Relaxed structures: Pnma SrCO3(100) on I41/a SrAu2O4(110)

2 cells of SrCO3(100) on 2 of SrAu2O4(110), with [001] along [1-10]; the film is strained by +3.9% and −0.1% in the plane and −2.1% along its normal. The learned potential PET-MAD placed the film on the substrate, for up to three pairs of terminations. DFT then relaxed up to 6 Å on each side of the interface, with the rest of the substrate held and the rest of the film rigid, and the same atoms of each slab alone.

The strained slab of Pnma SrCO3(100) alone (28 C, 84 O and 28 Sr atoms), relaxed in r2SCAN+rVV10:
140
Lattice="5.68 6.6343 0 -7.7489 6.6343 0 0 0 33.6" pbc="T T F"
O 0.174 2.4 7.263
O 2.282 3.151 7.345
C 1.01 3.377 7.29
O 0.591 4.598 7.347
O -3.701 5.717 7.263
O -1.593 6.468 7.345
C -2.864 6.694 7.29
O -3.283 7.915 7.347
Sr -1.777 4.042 8.067
Sr -5.652 7.359 8.067
Sr 2.789 5.453 8.261
Sr -1.085 8.771 8.261
O 3.131 8.055 8.894
C 1.87 8.3 8.942
O 1.434 9.509 8.89
O -0.743 11.372 8.894
C -2.004 11.618 8.942
O -2.44 12.826 8.89
O 1.026 7.316 8.99
O -2.848 10.633 8.99
O 1.425 2.145 10.137
C 0.992 3.354 10.143
O -0.27 3.596 10.143
O -2.449 5.462 10.137
C -2.883 6.671 10.143
O -4.145 6.913 10.143
O 1.833 4.337 10.222
O -2.042 7.654 10.222
Sr -0.91 1.129 10.915
Sr -4.785 4.447 10.915
Sr -0.019 6.097 11.053
Sr -3.894 9.414 11.053
O -2.939 2.68 11.858
O -6.814 5.997 11.858
O 2.331 7.119 11.89
C 1.903 8.335 11.899
O 0.635 8.572 11.892
O -1.544 10.436 11.89
C -1.972 11.652 11.899
O -3.24 11.889 11.892
O 0.097 2.292 13.021
O 2.19 3.06 12.973
C 0.926 3.285 12.974
O 0.524 4.508 12.986
O -3.778 5.61 13.021
O -1.685 6.378 12.973
C -2.949 6.603 12.974
O -3.351 7.825 12.986
Sr -1.919 3.871 13.931
Sr 2.858 5.531 13.877
Sr -5.793 7.188 13.931
Sr -1.016 8.848 13.877
O 1.001 7.271 14.788
O 3.092 8.036 14.825
C 1.829 8.265 14.833
O 1.424 9.487 14.826
O -2.873 10.588 14.788
O -0.783 11.353 14.825
C -2.046 11.582 14.833
O -2.451 12.804 14.826
O 1.412 2.141 15.876
C 1.004 3.36 15.868
O -0.259 3.586 15.885
O 1.832 4.351 15.914
O -2.462 5.458 15.876
C -2.871 6.677 15.868
O -4.133 6.904 15.885
O -2.042 7.668 15.914
Sr -0.924 1.115 16.773
Sr -4.798 4.432 16.773
Sr -0.022 6.091 16.826
Sr -3.896 9.408 16.826
O -2.942 2.693 17.684
O -6.816 6.011 17.684
O 2.316 7.114 17.719
C 1.91 8.335 17.732
O 0.647 8.56 17.727
O -1.558 10.431 17.719
C -1.964 11.652 17.732
O -3.227 11.877 17.727
O 0.097 2.292 18.814
O 2.19 3.06 18.765
C 0.926 3.285 18.766
O 0.524 4.508 18.779
O -3.778 5.61 18.814
O -1.685 6.378 18.765
C -2.949 6.603 18.766
O -3.351 7.825 18.779
Sr -1.919 3.871 19.724
Sr 2.858 5.531 19.67
Sr -5.793 7.188 19.724
Sr -1.016 8.848 19.67
O 1.001 7.271 20.581
O 3.092 8.036 20.618
C 1.829 8.265 20.626
O 1.424 9.487 20.619
O -2.873 10.588 20.581
O -0.783 11.353 20.618
C -2.046 11.582 20.626
O -2.451 12.804 20.619
O 1.425 2.144 21.713
C 0.996 3.359 21.707
O -0.272 3.593 21.722
O 1.832 4.338 21.747
O -2.45 5.461 21.713
C -2.879 6.676 21.707
O -4.146 6.91 21.722
O -2.043 7.655 21.747
Sr -0.925 1.121 22.549
Sr -4.8 4.438 22.549
Sr -0.007 6.108 22.681
Sr -3.881 9.425 22.681
O -2.949 2.675 23.38
O -6.824 5.992 23.38
O 2.323 7.12 23.468
C 1.89 8.327 23.464
O 0.63 8.569 23.466
O -1.551 10.437 23.468
C -1.984 11.644 23.464
O -3.244 11.886 23.466
O 0.123 2.343 24.61
O -3.751 5.66 24.61
O 2.226 3.077 24.704
C 0.968 3.325 24.658
O 0.534 4.532 24.722
O -1.648 6.394 24.704
C -2.907 6.642 24.658
O -3.34 7.849 24.722
Sr -1.983 3.801 25.325
Sr -5.857 7.118 25.325
Sr 2.995 5.702 25.55
Sr -0.88 9.019 25.55
O 1.082 7.386 26.349
O 3.186 8.137 26.259
C 1.917 8.363 26.323
O 1.497 9.582 26.265
O -2.792 10.703 26.349
O -0.688 11.454 26.259
C -1.957 11.68 26.323
O -2.377 12.899 26.265
